Relaxed surfaces of Sr3Ge2O7 (I4/mmm)

Miller indices refer to the conventional cell with roughly a = 3.8 Å, c = 20.0 Å. A slab's termination, or an adsorbate's site, needn't be the most stable one. Unless it was free, the lattice is the bulk crystal's, which may come from another functional.

A (001) slab (4 Ge, 14 O and 6 Sr atoms), relaxed in r2SCAN:
24
Lattice="3.823 0 0 0 3.823 0 0 0 32.9693" pbc="T T F"
O 0 0 7.708
Sr 1.912 1.912 7.855
Ge 0 0 9.577
O 1.912 0 9.611
O 0 1.912 9.611
O 0 0 11.499
Sr 1.912 1.912 11.507
Ge 0 0 13.413
O 1.912 0 13.39
O 0 1.912 13.39
Sr 1.912 1.912 15.166
O 0 0 15.3
O 1.912 1.912 17.67
Sr 0 0 17.803
O 1.912 0 19.58
O 0 1.912 19.58
Ge 1.912 1.912 19.556
Sr 0 0 21.463
O 1.912 1.912 21.47
O 1.912 0 23.359
O 0 1.912 23.359
Ge 1.912 1.912 23.393
Sr 0 0 25.114
O 1.912 1.912 25.261

A (101) slab (12 Ge, 42 O and 18 Sr atoms), relaxed in r2SCAN:
72
Lattice="7.6461 0 0 -1.9115 10.1505 0 0 0 26.6639" pbc="T T F"
O 1.847 0.019 7.625
O 7.087 1.254 7.686
O 3.998 1.492 7.922
Ge 2.172 1.6 8.151
Ge 5.661 1.908 8.302
O 1.881 3.315 8.403
O 5.697 3.584 8.809
Sr 1.912 5.785 8.985
Sr 5.721 5.922 8.957
O 0.028 7.45 9.198
O 3.789 7.54 9.173
Sr 5.816 9.493 9.331
Sr 1.835 9.365 9.498
O 5.673 1.064 9.95
O 1.963 1.205 9.977
Sr 0.043 2.898 10.324
Sr 3.816 2.934 10.462
O 3.783 5.344 10.745
O 0.04 5.295 10.776
Ge -0.003 7.201 11.041
Ge 3.821 7.242 11.026
O 1.91 7.228 11.11
O 5.732 7.196 11.075
O -0.007 9.094 11.358
O 3.821 9.079 11.435
O 0.005 0.781 11.766
Ge 1.91 0.78 11.848
O 3.818 0.757 11.849
Ge 5.739 0.765 11.825
O 5.738 2.632 12.185
O 1.907 2.658 12.227
Sr 5.742 5.133 12.644
Sr 1.906 5.155 12.645
O -0.028 6.898 12.964
O 3.85 6.896 12.972
Sr 1.912 8.711 13.332
Sr 5.735 8.711 13.332
O 1.885 0.374 13.692
O 5.762 0.372 13.7
Sr -0.008 2.138 14.02
Sr 3.828 2.116 14.019
O 3.827 4.613 14.437
O -0.003 4.638 14.479
Ge -0.005 6.506 14.839
O 1.916 6.514 14.815
Ge 3.825 6.491 14.816
O 5.73 6.49 14.898
O 0.002 8.342 15.229
O 3.83 8.327 15.305
Ge 1.914 0.029 15.638
O 3.825 0.043 15.554
O 0.003 0.075 15.589
Ge 5.737 0.07 15.623
O 1.952 1.927 15.919
O 5.694 1.975 15.888
Sr 1.918 4.337 16.202
Sr 5.692 4.372 16.34
O 3.772 6.066 16.687
O 0.061 6.207 16.714
Sr 1.988 8.056 17.166
Sr 5.653 7.928 17.333
O 0.034 9.881 17.491
O 3.795 9.971 17.466
Sr 0.013 1.349 17.707
Sr 3.823 1.485 17.679
O 0.038 3.687 17.855
O 3.853 3.956 18.261
Ge 0.073 5.362 18.362
Ge 3.562 5.671 18.513
O 1.736 5.778 18.742
O 6.294 6.017 18.978
O 3.888 7.252 19.039

A (103) slab (16 Ge, 56 O and 24 Sr atoms), relaxed in r2SCAN with the first 38 atoms held:
96
Lattice="7.6461 0 0 -1.9115 11.5006 0 0 0 28.6554" pbc="T T F"
Ge 0 8.394 11.968
O 1.912 8.372 11.956
Ge 3.823 8.394 11.968
O 5.735 8.372 11.956
O 0 1.534 12.433
O 3.823 1.534 12.433
Sr 1.912 5.782 12.671
Sr 5.735 5.782 12.671
O 0 10.029 12.909
O 3.823 10.029 12.909
Ge 0 3.17 13.373
O 1.912 3.191 13.386
Ge 3.823 3.17 13.373
O 5.735 3.191 13.386
O 0 7.419 13.613
O 3.823 7.419 13.613
Sr 1.912 0.698 14.157
Sr 5.735 0.698 14.157
O 0 4.829 14.328
O 3.823 4.829 14.328
Sr 1.912 8.959 14.498
Sr 5.735 8.959 14.498
O 0 2.238 15.043
O 3.823 2.238 15.043
Ge 0 6.487 15.282
O 1.912 6.466 15.27
Ge 3.823 6.487 15.282
O 5.735 6.466 15.27
O 1.912 11.129 15.747
O 5.735 11.129 15.747
Sr 1.912 3.875 15.985
Sr 5.735 3.875 15.985
O 0 8.123 16.223
O 3.823 8.123 16.223
Ge 0 1.263 16.687
O 1.912 1.285 16.7
Ge 3.823 1.263 16.687
O 5.735 1.285 16.7
O 5.305 0.65 6.834
Sr 3.808 2.445 6.969
O 2.064 1.047 7.195
O 3.823 9.219 7.54
Sr 7.404 1.43 7.675
O 0.138 6.323 7.963
Ge 3.371 10.802 7.99
O -1.372 10.44 8.231
Ge 0.132 11.256 8.395
O 1.647 10.366 8.45
O 3.876 6.193 8.622
Sr 2.006 7.831 8.701
Sr 5.718 7.864 8.705
O -0.082 3.407 8.971
O 3.734 3.315 9.134
Ge 0.006 5.172 9.25
O 5.797 0.245 9.467
Ge 3.477 4.953 9.714
O 1.94 0.481 10.004
O 1.701 5.313 10.072
O 6.262 5.636 10.197
O 0.016 8.708 10.25
O 3.824 8.77 10.273
Sr 1.768 2.685 10.841
Sr 5.791 2.842 10.753
Sr 5.719 10.722 10.907
Sr 1.952 10.805 11.067
O 3.841 4.595 11.484
O 0.005 4.154 11.888
O 3.818 5.503 16.767
O -0.018 5.062 17.171
Sr -0.041 10.352 17.589
Sr 3.838 10.436 17.748
Sr 2.055 6.972 17.815
Sr 5.678 6.815 17.903
O -0.001 0.887 18.383
O 3.807 0.95 18.406
O 5.207 4.021 18.459
O 2.122 4.344 18.584
O 1.883 9.176 18.652
Ge 0.346 4.704 18.941
O 5.672 9.413 19.189
Ge 3.817 4.485 19.406
O 0.089 6.342 19.521
O 3.905 6.25 19.685
Sr 1.817 1.826 19.954
Sr 5.751 1.793 19.95
O -0.053 3.465 20.033
O 0.265 10.791 20.205
Ge 1.78 9.902 20.26
O 3.284 10.718 20.424
O 3.685 3.334 20.693
Ge -1.459 10.355 20.666
Sr 4.065 8.227 20.98
O 0 0.438 21.116
O 1.759 8.611 21.461
Sr 0.015 7.212 21.686
O -1.482 9.007 21.821

A (103) slab (24 Ge, 84 O and 36 Sr atoms), relaxed in r2SCAN with the first 38 atoms held:
144
Lattice="7.6461 0 0 -1.9115 11.5006 0 0 0 35.2832" pbc="T T F"
Ge 0 6.487 15.282
O 1.912 6.466 15.27
Ge 3.823 6.487 15.282
O 5.735 6.466 15.27
O 1.912 11.129 15.747
O 5.735 11.129 15.747
Sr 1.912 3.875 15.985
Sr 5.735 3.875 15.985
O 0 8.123 16.223
O 3.823 8.123 16.223
Ge 0 1.263 16.687
O 1.912 1.285 16.7
Ge 3.823 1.263 16.687
O 5.735 1.285 16.7
O 0 5.513 16.926
O 3.823 5.513 16.926
Sr 0 10.293 17.471
Sr 3.823 10.293 17.471
O 0 2.922 17.642
O 3.823 2.922 17.642
Sr 1.912 7.052 17.812
Sr 5.735 7.052 17.812
O 0 0.332 18.357
O 3.823 0.332 18.357
Ge 0 4.581 18.596
O 1.912 4.559 18.583
Ge 3.823 4.581 18.596
O 5.735 4.559 18.583
O 1.912 9.222 19.061
O 5.735 9.222 19.061
Sr 1.912 1.969 19.299
Sr 5.735 1.969 19.299
O 0 6.216 19.537
O 3.823 6.216 19.537
O 0 10.879 20.014
Ge 1.912 10.858 20.001
O 3.823 10.879 20.014
Ge 5.735 10.858 20.001
O 5.305 0.744 6.8
Sr 3.811 2.551 6.902
O 2.066 1.158 7.173
Sr -0.243 1.551 7.627
O 3.832 9.327 7.604
O 0.142 6.511 7.953
Ge 3.37 10.924 7.984
O -1.377 10.569 8.233
O 1.644 10.487 8.439
Ge 0.132 11.379 8.383
O 3.872 6.382 8.632
Sr 5.728 7.994 8.747
Sr 2.01 7.975 8.807
O -0.12 3.539 8.877
O 3.728 3.47 9.031
Ge 0.014 5.293 9.181
O 5.785 0.398 9.446
Ge 3.471 5.097 9.669
O 1.954 0.599 9.994
O 1.678 5.382 10.02
O 6.32 5.759 10.186
O 0.009 8.97 10.352
O 3.831 9.02 10.411
Sr 5.72 2.935 10.683
Sr 1.829 2.797 10.806
Sr 5.716 10.823 10.852
Sr 1.956 10.907 11.042
O 3.854 4.748 11.381
O -0.002 4.109 11.87
O 1.919 8.248 12.038
O 5.739 8.417 12.111
Ge 0.015 8.582 12.061
Ge 3.817 8.577 12.105
O 3.865 1.707 12.316
O -0.036 1.482 12.47
Sr 5.803 5.791 12.592
Sr 1.857 5.739 12.672
O 0.095 10.121 12.979
O 3.742 10.12 13.019
Ge -0.034 3.146 13.346
O 1.989 3.212 13.375
O 5.663 3.267 13.388
Ge 3.828 3.129 13.479
O -0.002 7.387 13.522
O 3.837 7.38 13.542
Sr 1.875 0.725 14.106
Sr 5.76 0.729 14.119
O 3.8 4.839 14.302
O 0.014 4.852 14.39
Sr 1.908 8.972 14.533
Sr 5.74 8.966 14.542
O -0.004 2.271 15.034
O 3.827 2.214 15.066
O -0.004 3.631 20.217
O 3.827 3.574 20.249
Sr 3.818 8.379 20.742
Sr 0.003 8.373 20.75
O 3.809 0.993 20.893
O 0.023 1.006 20.982
Sr 1.948 5.12 21.178
Sr 5.709 5.116 21.165
O 5.72 9.966 21.742
Ge -0.005 2.715 21.805
O 1.914 9.958 21.762
O 1.834 2.633 21.908
O 5.806 2.577 21.895
Ge 3.857 2.698 21.937
O 1.817 7.224 22.304
O 5.816 7.225 22.264
Sr 1.966 0.105 22.611
Sr 5.666 0.054 22.691
O 3.859 4.362 22.813
O -0.042 4.137 22.967
Ge 1.897 8.763 23.222
Ge 5.741 8.768 23.178
O 3.819 8.928 23.172
O -0.008 9.097 23.246
O 3.825 1.735 23.413
O -0.031 1.096 23.902
Sr -0.045 6.438 24.241
Sr 3.841 6.522 24.431
Sr 1.994 3.047 24.477
Sr 5.749 2.909 24.6
O 5.726 8.325 24.872
O 1.903 8.375 24.931
O 5.149 0.085 25.097
O 2.145 0.463 25.263
O 1.87 5.245 25.289
Ge 0.353 0.747 25.615
O 5.684 5.447 25.837
Ge 3.809 0.552 26.102
O 0.095 2.374 26.252
O 3.944 2.306 26.406
Sr -0.099 9.37 26.477
Sr 3.83 9.351 26.536
O 5.685 10.963 26.652
O 0.267 6.858 26.845
Ge 1.78 5.966 26.9
O 3.289 6.776 27.051
Ge 6.187 6.421 27.3
O 1.77 10.834 27.33
Sr 4.066 4.294 27.656
O 5.725 8.018 27.679
O 1.757 4.686 28.11
Sr 0.012 3.294 28.381
O 6.164 5.101 28.483
